Relaxed structures: R-3m NaTlO2(10-14) on Aea2 Si2CN4(100)

3 cells of NaTlO2(10-14) on 2 of Si2CN4(100), with [12-3-1] along [011]; the film is strained by +2.3% and −1.8% in the plane and +0.1% along its normal. The learned potential PET-MAD placed the film on the substrate, for up to three pairs of terminations. DFT then relaxed up to 6 Å on each side of the interface, with the rest of the substrate held and the rest of the film rigid, and the same atoms of each slab alone.

The interface (14 C, 56 N, 30 Na, 60 O, 28 Si and 30 Tl atoms), relaxed in r2SCAN+rVV10:
218
Lattice="-2.4176 6.9684 0 -9.6703 0 0 0 0 56" pbc="T T F"
N -10.403 2.68 7.421
N -5.568 2.68 7.421
N -7.784 0.836 7.846
N -2.949 0.836 7.846
Si -7.058 2.332 7.915
Si -2.223 2.332 7.915
N -9.822 5.425 7.907
N -4.987 5.425 7.907
C -9.958 6.603 7.877
C -5.122 6.603 7.877
Si -9.692 3.79 8.437
Si -4.857 3.79 8.437
N -8.007 3.497 8.713
N -3.172 3.497 8.713
N -10.408 3.741 10.052
N -5.573 3.741 10.052
Si -7.252 4.102 10.171
Si -2.417 4.102 10.171
N -7.523 5.763 10.355
N -2.688 5.763 10.355
C -7.47 6.93 10.654
C -2.635 6.93 10.654
N -9.898 1.131 10.94
N -5.063 1.131 10.94
Si -9.666 2.788 11.28
Si -4.831 2.788 11.28
N -7.998 3.189 11.439
N -3.163 3.189 11.439
N -10.407 3.167 12.79
N -5.572 3.167 12.79
Si -7.247 2.816 12.945
Si -2.412 2.816 12.945
N -7.527 1.196 13.329
N -2.692 1.196 13.329
C -7.495 0 13.471
C -2.66 0 13.471
N -9.944 5.772 13.612
N -5.109 5.772 13.612
Si -9.665 4.153 13.996
Si -4.83 4.153 13.996
N -7.989 3.801 14.151
N -3.154 3.801 14.151
N -10.407 3.801 15.514
N -5.572 3.801 15.514
Si -7.247 4.153 15.668
Si -2.412 4.153 15.668
N -7.527 5.772 16.053
N -2.692 5.772 16.053
C -5.077 0 16.194
C -0.242 0 16.194
N -9.944 1.196 16.335
N -5.109 1.196 16.335
Si -9.665 2.816 16.72
Si -4.83 2.816 16.72
N -7.989 3.167 16.874
N -3.154 3.167 16.874
N -10.407 3.167 18.237
N -5.572 3.167 18.237
Si -7.247 2.816 18.392
Si -2.412 2.816 18.392
N -7.527 1.196 18.776
N -2.692 1.196 18.776
C -7.495 0 18.917
C -2.66 0 18.917
N -9.944 5.772 19.058
N -5.109 5.772 19.058
Si -9.665 4.153 19.443
Si -4.83 4.153 19.443
N -7.989 3.801 19.597
N -3.154 3.801 19.597
N -10.401 3.776 20.968
N -5.565 3.769 20.966
Si -7.252 4.078 21.129
Si -2.414 4.094 21.126
N -5.121 1.112 21.642
N -7.562 5.671 21.637
N -2.72 5.685 21.625
C -7.516 6.877 21.635
C -2.705 6.891 21.639
N -10.014 1.124 21.665
Si -9.67 2.721 22.131
Si -4.827 2.714 22.124
N -7.977 2.984 22.232
N -3.144 3.019 22.254
N -10.415 3.013 23.683
N -5.571 2.984 23.672
Si -7.254 2.605 23.762
Si -2.422 2.654 23.774
N -7.394 0.858 23.902
N -2.622 0.96 24.048
C -9.815 6.699 24.296
C -5.083 6.768 24.365
N -9.881 5.587 24.824
N -5.177 5.623 24.764
N -3.185 3.617 24.925
Si -9.556 3.853 24.946
Si -4.854 3.933 24.936
N -7.973 3.424 24.983
O -10.114 3.572 26.506
O -5.299 3.615 26.508
Na -9.82 1.252 26.751
Tl -2.674 3.603 27.017
Tl -5.155 1.301 27.139
Na -5.367 6.045 27.148
Na -7.509 3.708 27.155
Tl -9.906 5.994 27.223
O -7.363 1.316 27.343
O -3.036 1.394 27.281
O -2.427 5.926 27.308
O -7.771 6.057 27.331
O -2.823 3.745 29.31
Na -2.721 1.36 29.539
O -5.226 1.529 29.527
Tl -2.7 6.012 29.528
O -9.908 1.313 29.646
Tl -7.568 1.354 29.577
O -7.478 3.631 29.637
Na -9.986 3.672 29.607
Tl -5.131 3.671 29.614
O -5.057 5.852 29.584
O -10.067 6.036 29.582
Na -7.599 6.02 29.617
Tl -9.987 1.377 31.937
O -7.653 1.435 31.877
Na -5.155 1.375 31.938
Tl -7.57 3.7 31.937
Na -2.738 3.698 31.938
O -5.235 3.758 31.877
Na -9.99 6.021 31.938
Tl -5.152 6.023 31.937
O -2.817 6.081 31.877
O -2.654 1.317 31.999
O -9.907 3.64 31.999
O -7.489 5.963 31.999
O -10.09 1.454 34.244
O -7.673 3.777 34.244
O -5.255 6.1 34.244
Na -7.593 1.395 34.305
Tl -2.755 1.396 34.304
Tl -10.007 3.719 34.304
Na -5.175 3.717 34.305
Tl -7.59 6.042 34.304
Na -2.758 6.04 34.305
O -5.092 1.337 34.367
O -2.674 3.659 34.367
O -9.927 5.982 34.367
O -2.857 1.474 36.611
O -10.11 3.796 36.611
O -7.692 6.119 36.611
Na -10.03 1.414 36.673
O -7.529 1.356 36.734
Tl -5.192 1.415 36.671
Na -7.613 3.736 36.673
O -5.112 3.679 36.734
Tl -2.775 3.738 36.671
O -2.694 6.001 36.734
Tl -10.027 6.061 36.671
Na -5.195 6.059 36.673
Tl -7.63 1.435 39.038
Na -2.798 1.433 39.04
O -5.295 1.493 38.978
Na -10.05 3.756 39.04
Tl -5.212 3.757 39.038
O -2.877 3.816 38.978
O -10.13 6.138 38.978
Na -7.633 6.078 39.04
Tl -2.795 6.08 39.038
O -9.967 1.375 39.101
O -7.549 3.698 39.101
O -5.132 6.021 39.101
O -7.732 1.512 41.345
O -5.315 3.835 41.345
O -2.897 6.157 41.345
Tl -10.067 1.454 41.405
Na -5.235 1.452 41.407
Tl -7.65 3.777 41.405
Na -2.817 3.775 41.407
Na -10.07 6.098 41.407
Tl -5.232 6.099 41.405
O -2.734 1.394 41.468
O -9.987 3.717 41.468
O -7.569 6.04 41.468
O -10.17 1.531 43.712
O -7.752 3.854 43.712
O -5.335 6.177 43.712
O -5.171 1.413 43.835
Na -7.673 1.471 43.774
Tl -2.834 1.473 43.773
O -2.754 3.736 43.835
Tl -10.087 3.796 43.773
Na -5.255 3.794 43.774
O -10.007 6.059 43.835
Tl -7.669 6.119 43.773
Na -2.837 6.117 43.774
Na -10.111 1.482 46.115
Tl -5.275 1.499 46.14
O -2.926 1.565 46.088
Na -7.693 3.805 46.115
Tl -2.857 3.822 46.14
O -10.179 3.888 46.088
Tl -10.11 6.145 46.14
Na -5.276 6.128 46.115
O -7.761 6.21 46.088
O -7.601 1.422 46.16
O -5.183 3.745 46.16
O -2.766 6.067 46.16
Tl -7.776 1.534 48.477
Na -2.85 1.474 48.547
O -5.323 1.685 48.468
Na -10.103 3.797 48.547
Tl -5.358 3.857 48.477
O -2.905 4.008 48.468
Na -7.686 6.12 48.547
Tl -2.941 6.18 48.477
O -10.158 6.331 48.468
O -10.085 1.332 48.568
O -7.667 3.655 48.568
O -5.25 5.978 48.568

The strained slab of R-3m NaTlO2(10-14) alone (30 Na, 60 O and 30 Tl atoms), relaxed in r2SCAN+rVV10:
120
Lattice="-2.4176 6.9684 0 -9.6703 0 0 0 0 34.56" pbc="T T F"
Na -9.988 1.378 6.591
O -2.753 1.536 6.565
Na -7.571 3.701 6.591
O -10.005 3.859 6.565
Na -5.153 6.024 6.591
O -7.588 6.182 6.565
O -7.534 1.158 6.66
Tl -5.071 1.322 6.655
O -5.116 3.481 6.66
Tl -2.653 3.645 6.655
O -2.699 5.803 6.66
Tl -9.906 5.968 6.655
O -9.914 1.285 9.04
Tl -7.568 1.353 8.997
O -5.243 1.434 8.966
Na -2.729 1.372 9.014
O -7.497 3.608 9.04
Na -9.981 3.695 9.015
Tl -5.151 3.675 8.997
O -2.825 3.757 8.966
O -5.079 5.93 9.04
Na -7.563 6.018 9.014
Tl -2.733 5.998 8.997
O -10.078 6.08 8.966
O -7.669 1.439 11.302
O -5.251 3.761 11.302
O -2.834 6.084 11.302
O -2.671 1.321 11.425
Tl -10.004 1.381 11.362
Na -5.172 1.379 11.364
O -9.923 3.644 11.425
Tl -7.586 3.703 11.362
Na -2.754 3.702 11.364
Na -10.007 6.024 11.364
O -7.506 5.966 11.425
Tl -5.169 6.026 11.362
Na -7.609 1.398 13.731
Tl -2.771 1.4 13.729
O -10.107 1.458 13.669
Tl -10.024 3.723 13.729
Na -5.192 3.721 13.731
O -7.689 3.781 13.669
Tl -7.606 6.045 13.729
Na -2.774 6.044 13.731
O -5.271 6.103 13.669
O -5.108 1.34 13.792
O -2.691 3.663 13.792
O -9.943 5.986 13.792
O -2.874 1.477 16.036
O -10.127 3.8 16.036
O -7.709 6.123 16.036
Na -10.047 1.417 16.098
Tl -5.208 1.419 16.096
Na -7.629 3.74 16.098
Tl -2.791 3.742 16.096
Tl -10.044 6.064 16.096
Na -5.212 6.063 16.098
O -7.546 1.359 16.159
O -5.128 3.682 16.159
O -2.711 6.005 16.159
O -5.311 1.496 18.403
O -2.894 3.819 18.403
O -10.146 6.142 18.403
O -9.983 1.378 18.526
Tl -7.646 1.438 18.463
Na -2.814 1.436 18.465
O -7.566 3.701 18.526
Na -10.067 3.759 18.465
Tl -5.229 3.761 18.463
O -5.148 6.024 18.526
Na -7.649 6.082 18.465
Tl -2.811 6.084 18.463
Tl -10.084 1.457 20.831
O -7.749 1.515 20.77
Na -5.252 1.456 20.832
Tl -7.666 3.78 20.831
O -5.331 3.838 20.77
Na -2.834 3.778 20.832
Na -10.087 6.101 20.832
Tl -5.248 6.103 20.831
O -2.914 6.161 20.77
O -2.75 1.398 20.893
O -10.003 3.72 20.893
O -7.586 6.043 20.893
O -10.186 1.534 23.138
O -7.769 3.857 23.138
O -5.351 6.18 23.138
Na -7.689 1.475 23.199
Tl -2.851 1.476 23.198
Tl -10.104 3.799 23.198
Na -5.271 3.798 23.199
Tl -7.686 6.122 23.198
Na -2.854 6.12 23.199
O -5.188 1.417 23.261
O -2.77 3.74 23.261
O -10.023 6.062 23.261
Na -10.127 1.485 25.54
O -2.943 1.568 25.514
Na -7.71 3.808 25.54
O -10.195 3.891 25.514
Na -5.292 6.131 25.54
O -7.778 6.214 25.514
O -7.617 1.425 25.585
Tl -5.291 1.503 25.565
O -5.2 3.748 25.585
Tl -2.873 3.825 25.565
Tl -10.126 6.148 25.565
O -2.782 6.071 25.585
Tl -7.792 1.538 27.903
O -5.339 1.689 27.894
Tl -5.374 3.861 27.903
O -2.921 4.011 27.894
Tl -2.957 6.184 27.903
O -10.174 6.334 27.894
O -10.101 1.335 27.994
Na -2.867 1.478 27.972
O -7.684 3.658 27.994
Na -10.12 3.8 27.972
O -5.266 5.981 27.994
Na -7.702 6.123 27.972
